Relaxed crystal structures

Ac4Be3O9 (R32), relaxed in r2SCAN:
{"group": "R32", "cell": {"a": 10.979, "c": 6.425}, "sites": [["Ac", "3b", 0, 0, 0.5], ["Ac", "9e", 0.4985, 0, 0.5], ["Be", "9d", 0.4688, 0, 0], ["O", "9e", 0.2487, 0, 0.5], ["O", "18f", 0.7905, 0.9328, 0.214]]}

Ac4Be3O9 (R3), relaxed in r2SCAN:
{"group": "R3", "cell": {"a": 11.042, "c": 6.389}, "sites": [["Be", "9b", -0.0035, 0.4635, 0], ["Ac", "3a", 0, 0, 0.5611], ["Ac", "9b", 0.1861, 0.3715, 0.8214], ["O", "9b", 0.016, 0.2552, 0.5225], ["O", "9b", 0.0937, 0.881, 0.1831], ["O", "9b", 0.1704, 0.7187, 0.433]]}

Y4Be3O9 (R3), relaxed in r2SCAN:
{"group": "R3", "cell": {"a": 10.179, "c": 6.148}, "sites": [["Be", "9b", -0.004, 0.469, 0], ["Y", "3a", 0, 0, 0.6013], ["Y", "9b", 0.1907, 0.3825, 0.8028], ["O", "9b", 0.0211, 0.249, 0.531], ["O", "9b", 0.7892, 0.9069, 0.1644], ["O", "9b", 0.8759, 0.5044, 0.1125]]}

Ac4Be3O9 (Amm2), relaxed in r2SCAN:
{"group": "Amm2", "cell": {"a": 5.483, "b": 12.146, "c": 7.572}, "sites": [["Ac", "4e", 0.5, 0.2135, 0], ["Ac", "2a", 0, 0, 0.9322], ["Ac", "2b", 0.5, 0, 0.5919], ["Be", "4d", 0, 0.2913, 0.1765], ["Be", "2b", 0.5, 0, 0.2113], ["O", "4d", 0, 0.1831, 0.0718], ["O", "8f", 0.2404, 0.3546, 0.2193], ["O", "2b", 0.5, 0, 0.004], ["O", "4e", 0.5, 0.111, 0.3093]]}

Ac4Be3O9 (I213), relaxed in r2SCAN:
{"group": "I2_13", "cell": {"a": 9.714}, "sites": [["Ac", "8a", 0.0633, 0.0633, 0.0633], ["Ac", "8a", 0.2902, 0.2902, 0.2902], ["Be", "12b", 0.4128, 0, 0.25], ["O", "12b", 0.2511, 0, 0.25], ["O", "24c", 0.4922, 0.1119, 0.1762]]}

Ac4Be3O9 (Aem2), relaxed in r2SCAN:
{"group": "Aem2", "cell": {"a": 7.679, "b": 10.651, "c": 10.964}, "sites": [["Be", "4c", 0.2427, 0.25, 0], ["Be", "8d", 0.213, 0.0171, 0.2033], ["Ac", "4a", 0, 0, 0.449], ["Ac", "4b", 0.5, 0, 0.4889], ["Ac", "4c", 0.0493, 0.25, 0.6953], ["Ac", "4c", 0.457, 0.25, 0.2381], ["O", "4a", 0, 0, 0.2173], ["O", "4c", 0.0621, 0.25, 0.9192], ["O", "4c", 0.4291, 0.25, 0.9394], ["O", "8d", 0.2319, 0.1242, 0.093], ["O", "8d", 0.2785, 0.0665, 0.3351], ["O", "8d", 0.3, 0.1102, 0.6529]]}

Ac4Be3O9 (P212121), relaxed in r2SCAN:
{"group": "P2_12_12_1", "cell": {"a": 9.072, "b": 9.64, "c": 10.306}, "sites": [["Be", "4a", 0.0021, 0.1687, 0.4441], ["Be", "4a", 0.0755, 0.0102, 0.756], ["Be", "4a", 0.2303, 0.4261, 0.0026], ["Ac", "4a", 0.079, 0.856, 0.4396], ["Ac", "4a", 0.0904, 0.9796, 0.0661], ["Ac", "4a", 0.187, 0.3222, 0.6997], ["Ac", "4a", 0.2321, 0.713, 0.7925], ["O", "4a", 0.0121, 0.7658, 0.1943], ["O", "4a", 0.0326, 0.778, 0.9405], ["O", "4a", 0.052, 0.8777, 0.6754], ["O", "4a", 0.0569, 0.5565, 0.6569], ["O", "4a", 0.1272, 0.5402, 0.0628], ["O", "4a", 0.1673, 0.1081, 0.4664], ["O", "4a", 0.1763, 0.5407, 0.3816], ["O", "4a", 0.1901, 0.2698, 0.0413], ["O", "4a", 0.2298, 0.0754, 0.7646]]}

Ac4Be3O9 (Amm2), relaxed in HSEsol:
{"group": "Amm2", "cell": {"a": 5.425, "b": 12.027, "c": 7.494}, "sites": [["Ac", "4e", 0.5, 0.2133, 0], ["Ac", "2a", 0, 0, 0.9297], ["Ac", "2b", 0.5, 0, 0.5911], ["Be", "4d", 0, 0.2908, 0.1767], ["Be", "2b", 0.5, 0, 0.2104], ["O", "4d", 0, 0.1827, 0.0702], ["O", "8f", 0.2414, 0.3547, 0.2192], ["O", "2b", 0.5, 0, 0.0021], ["O", "4e", 0.5, 0.1115, 0.309]]}

Ac4Be3O9 (P21), relaxed in r2SCAN:
{"group": "P2_1", "cell": {"a": 7.677, "b": 7.601, "c": 7.749, "beta": 89.38}, "sites": [["Ac", "2a", 0.5018, 0.25, 0.4491], ["Ac", "2a", 0.5441, 0.2104, -0.0661], ["Ac", "2a", 0.0059, 0.2644, 0.5205], ["Ac", "2a", 0.05, 0.2771, 0.031], ["Be", "2a", 0.7896, 0.5003, 0.7814], ["Be", "2a", 0.2181, 0.528, 0.7588], ["Be", "2a", 0.2416, 0.9679, 0.7957], ["O", "2a", 0.7635, 0.6998, 0.7151], ["O", "2a", 0.7071, 0.3381, 0.6809], ["O", "2a", 0.3111, 0.4438, 0.9349], ["O", "2a", 0.2804, 0.4617, 0.5736], ["O", "2a", 0.4079, 0.0474, 0.6944], ["O", "2a", 0.0467, 0.0426, 0.7475], ["O", "2a", 0.0076, 0.4769, 0.7735], ["O", "2a", 0.235, 0.7474, 0.7714], ["O", "2a", 0.2678, 0.9996, 1.0091]]}
